Relaxed point defects in ZrYGe2 (Pbcm)

Each is one defect in a periodic cell, named by the atoms that it adds and removes. Nearby atoms may have rearranged, and its site needn't be the most stable one. Unless it was free, the lattice is the bulk crystal's, which may come from another functional.

One Y vacancy (Ge32Y15Zr16), relaxed in r2SCAN+rVV10:
63
Lattice="8.0668 0 7.8213 0 -10.3792 -7.8213 16.1336 -20.7585 -15.6426" pbc="T T T"
Ge 15.188 -27.603 -20.534
Zr 17.103 -27.122 -18.579
Ge 19.042 -29.459 -18.548
Ge 19.038 -27.666 -16.606
Zr 15.195 -24.791 -16.617
Ge 13.208 -22.483 -16.565
Ge 23.266 -29.512 -14.665
Y 21.169 -27.128 -14.665
Ge 17.088 -24.32 -14.665
Zr 15.229 -21.937 -14.665
Y 19.148 -24.798 -12.696
Ge 17.086 -22.401 -12.69
Y 13.102 -19.646 -12.73
Zr 17.106 -19.585 -12.71
Ge 10.971 -17.287 -12.724
Ge 7.127 -17.219 -12.707
Ge 10.975 -19.08 -10.782
Ge 15.185 -19.122 -10.765
Zr 9.036 -16.743 -10.751
Y 13.106 -16.729 -10.757
Ge 21.301 -24.246 -10.732
Zr 15.176 -21.939 -10.747
Y 19.149 -21.922 -10.744
Zr 17.076 -19.605 -8.794
Y 21.168 -19.646 -8.778
Ge 10.975 -17.235 -8.794
Ge 15.194 -17.219 -8.802
Zr 7.086 -14.405 -8.794
Y 11.09 -14.347 -8.761
Ge 5.149 -12.072 -8.815
Ge 9.061 -12.025 -8.712
Ge 19.018 -19.165 -6.844
Ge 15.177 -19.122 -6.844
Zr 17.096 -16.75 -6.844
Y 13.117 -16.704 -6.844
Ge 8.968 -13.892 -6.844
Ge 13.259 -13.858 -6.844
Y 3.017 -11.541 -6.844
Zr 7.06 -11.545 -6.844
Ge 9.061 -12.025 -4.975
Zr 15.195 -14.412 -4.891
Y 11.09 -14.347 -4.926
Ge 13.208 -12.103 -4.944
Y 5.037 -9.217 -4.883
Zr 9.009 -9.226 -4.893
Ge 2.908 -6.856 -4.893
Ge 13.234 -13.867 -2.955
Ge 17.069 -13.913 -2.907
Zr 7.11 -11.56 -2.94
Y 11.082 -11.543 -2.943
Ge 7.118 -8.743 -2.922
Y 5.039 -6.35 -2.931
Zr 9.039 -9.205 -0.978
Y 13.104 -9.217 -0.983
Ge 7.121 -6.844 -0.974
Y 3.014 -4.039 -0.991
Ge 0.953 -1.642 -0.997
Ge 10.977 -8.668 0.978
Zr 9.023 -6.329 0.978
Ge 5.137 -3.506 0.978
Zr 7.086 -4.025 2.928
Ge 5.149 -1.693 2.949
Ge 9.002 -3.534 4.862

One Zr vacancy (Ge32Y16Zr15), relaxed in r2SCAN+rVV10:
63
Lattice="8.0668 0 7.8213 0 -10.3792 -7.8213 16.1336 -20.7585 -15.6426" pbc="T T T"
Ge 15.207 -27.578 -20.549
Ge 19.054 -29.441 -18.573
Zr 17.096 -27.109 -18.577
Ge 19.054 -27.651 -16.617
Zr 15.158 -24.789 -16.616
Ge 13.261 -22.503 -16.587
Ge 23.295 -29.486 -14.665
Y 21.188 -27.103 -14.665
Ge 17.051 -24.287 -14.665
Y 11.047 -21.926 -14.665
Ge 16.976 -22.432 -12.778
Y 19.142 -24.796 -12.724
Y 13.127 -19.622 -12.713
Zr 17.123 -19.585 -12.703
Ge 10.987 -17.271 -12.713
Ge 7.134 -17.226 -12.704
Zr 15.158 -21.95 -10.764
Y 19.134 -21.924 -10.76
Ge 10.987 -19.062 -10.757
Ge 15.201 -19.147 -10.775
Zr 9.029 -16.73 -10.753
Y 13.13 -16.722 -10.758
Ge 21.256 -24.237 -10.739
Zr 17.101 -19.585 -8.8
Y 21.194 -19.622 -8.796
Ge 10.984 -17.265 -8.8
Ge 15.201 -17.226 -8.804
Zr 7.099 -14.386 -8.815
Y 11.067 -14.418 -8.788
Ge 5.136 -12.069 -8.803
Ge 8.997 -12.015 -8.807
Ge 15.201 -19.12 -6.844
Ge 19.054 -19.086 -6.844
Y 13.121 -16.727 -6.844
Zr 17.106 -16.741 -6.844
Ge 8.989 -13.914 -6.844
Ge 13.22 -13.861 -6.844
Y 3.026 -11.534 -6.844
Zr 7.094 -11.55 -6.844
Y 11.067 -14.418 -4.899
Zr 15.158 -14.409 -4.893
Ge 13.261 -12.123 -4.921
Ge 8.997 -12.015 -4.881
Y 5.059 -9.217 -4.889
Zr 9.034 -9.206 -4.887
Ge 2.917 -6.885 -4.887
Ge 17.079 -13.899 -2.954
Ge 13.19 -13.858 -2.948
Zr 7.092 -11.57 -2.923
Y 11.068 -11.545 -2.927
Ge 7.134 -8.768 -2.913
Y 5.063 -6.343 -2.929
Zr 9.056 -9.206 -0.985
Y 13.126 -9.217 -0.977
Ge 7.141 -6.82 -0.959
Y 3.008 -4.038 -0.963
Ge 0.842 -1.673 -0.909
Ge 10.984 -8.696 0.978
Zr 9.047 -6.338 0.978
Ge 5.161 -3.486 0.978
Zr 7.099 -4.007 2.949
Ge 5.136 -1.69 2.937
Ge 9.012 -3.52 4.91

One Ge vacancy (Ge31Y16Zr16, net moment 0.9 μB), relaxed in r2SCAN+rVV10:
63
Lattice="8.0668 0 7.8213 0 -10.3792 -7.8213 16.1336 -20.7585 -15.6426" pbc="T T T"
Ge 15.199 -27.593 -20.534
Ge 19.048 -29.437 -18.574
Zr 17.095 -27.106 -18.573
Zr 15.166 -24.769 -16.677
Ge 19.046 -27.643 -16.618
Ge 13.231 -22.574 -16.569
Ge 23.267 -29.511 -14.665
Y 21.187 -27.109 -14.665
Ge 16.99 -24.313 -14.665
Zr 15.151 -21.958 -14.665
Y 11.102 -21.935 -14.665
Y 19.136 -24.781 -12.723
Ge 17.07 -22.401 -12.698
Y 13.124 -19.64 -12.707
Zr 17.104 -19.587 -12.708
Ge 10.979 -17.264 -12.712
Ge 7.119 -17.205 -12.714
Ge 21.282 -24.246 -10.764
Y 19.167 -21.915 -10.754
Ge 10.981 -19.057 -10.756
Zr 9.028 -16.727 -10.757
Y 13.119 -16.719 -10.76
Zr 15.152 -21.927 -10.747
Ge 15.202 -19.108 -10.749
Zr 17.101 -19.59 -8.794
Y 21.191 -19.64 -8.802
Ge 10.984 -17.255 -8.8
Ge 15.186 -17.205 -8.795
Zr 7.109 -14.387 -8.784
Y 11.079 -14.403 -8.845
Ge 5.154 -12.063 -8.785
Ge 9.007 -12.02 -8.802
Ge 15.195 -19.1 -6.844
Ge 19.052 -19.072 -6.844
Y 13.111 -16.659 -6.844
Zr 17.092 -16.737 -6.844
Ge 9.049 -13.92 -6.844
Y 3 -11.53 -6.844
Zr 7.111 -11.535 -6.844
Ge 13.231 -12.195 -4.94
Ge 9.007 -12.02 -4.885
Y 5.052 -9.21 -4.897
Zr 9.034 -9.21 -4.893
Ge 2.918 -6.876 -4.887
Y 11.079 -14.403 -4.842
Zr 15.166 -14.39 -4.832
Ge 13.215 -13.867 -2.923
Ge 17.068 -13.933 -2.934
Zr 7.085 -11.548 -2.94
Y 11.1 -11.536 -2.933
Ge 7.135 -8.729 -2.938
Y 5.052 -6.34 -2.927
Zr 9.038 -9.208 -0.98
Y 13.118 -9.21 -0.969
Ge 7.132 -6.835 -0.975
Y 3.002 -4.023 -0.964
Ge 0.937 -1.642 -0.989
Ge 10.982 -8.672 0.978
Zr 9.041 -6.351 0.978
Ge 5.154 -3.486 0.978
Zr 7.109 -4.008 2.918
Ge 5.154 -1.684 2.919
Ge 9.002 -3.554 4.889
